Relaxed point defects in Ta3B4 (Immm)

Each is one defect in a periodic cell, named by the atoms that it adds and removes. Nearby atoms may have rearranged, and its site needn't be the most stable one. Unless it was free, the lattice is the bulk crystal's, which may come from another functional.

One B vacancy (B35Ta27), relaxed in r2SCAN:
62
Lattice="-9.4028 0 0 4.7014 -4.9276 -7.0048 -4.7014 -4.9276 7.0048" pbc="T T T"
Ta -4.701 -4.928 -7.003
Ta -6.272 -4.928 -4.415
Ta -3.131 -4.928 -4.415
Ta 0 -4.928 -4.411
Ta -1.564 -6.568 -2.595
Ta 1.564 -6.568 -2.595
Ta -4.701 -6.543 -2.587
Ta -4.701 -3.312 -2.587
Ta -1.564 -3.287 -2.595
Ta 1.564 -3.287 -2.595
B -6.267 -8.205 -1.869
B -3.136 -8.205 -1.869
B 0 -8.214 -1.866
B -6.282 -4.928 -1.877
B -3.121 -4.928 -1.877
B 0 -4.928 -1.866
B -6.267 -1.65 -1.869
B -3.136 -1.65 -1.869
B 0 -1.641 -1.866
B -7.835 -8.208 -0.896
B -4.701 -8.174 -0.895
B -1.567 -8.208 -0.896
B -7.826 -4.928 -0.903
B -1.577 -4.928 -0.903
B -4.701 -1.681 -0.895
B -7.835 -1.647 -0.896
B -1.567 -1.647 -0.896
Ta -6.261 -6.556 -0.001
Ta -3.142 -6.556 -0.001
Ta 0 -6.562 -0.004
Ta -6.261 -3.299 -0.001
Ta -3.142 -3.299 -0.001
Ta 0 -3.293 -0.004
B -7.825 -8.202 0.891
B -4.701 -8.207 0.898
B -1.578 -8.202 0.891
B -7.832 -4.928 0.894
B -4.701 -4.928 0.889
B -1.571 -4.928 0.894
B -7.825 -1.653 0.891
B -1.578 -1.653 0.891
B -4.701 -1.648 0.898
B -9.403 -8.214 1.869
B -6.266 -8.21 1.871
B -3.137 -8.21 1.871
B -9.403 -4.928 1.871
B -6.257 -4.928 1.863
B -3.146 -4.928 1.863
B -9.403 -1.641 1.869
B -6.266 -1.645 1.871
B -3.137 -1.645 1.871
Ta -10.967 -6.571 2.6
Ta -7.839 -6.571 2.6
Ta -4.701 -6.564 2.595
Ta -10.967 -3.284 2.6
Ta -7.839 -3.284 2.6
Ta -4.701 -3.291 2.595
Ta -9.403 -4.928 4.416
Ta -6.27 -4.928 4.415
Ta -3.133 -4.928 4.415
Ta -10.966 -4.928 7.002
Ta -7.84 -4.928 7.002
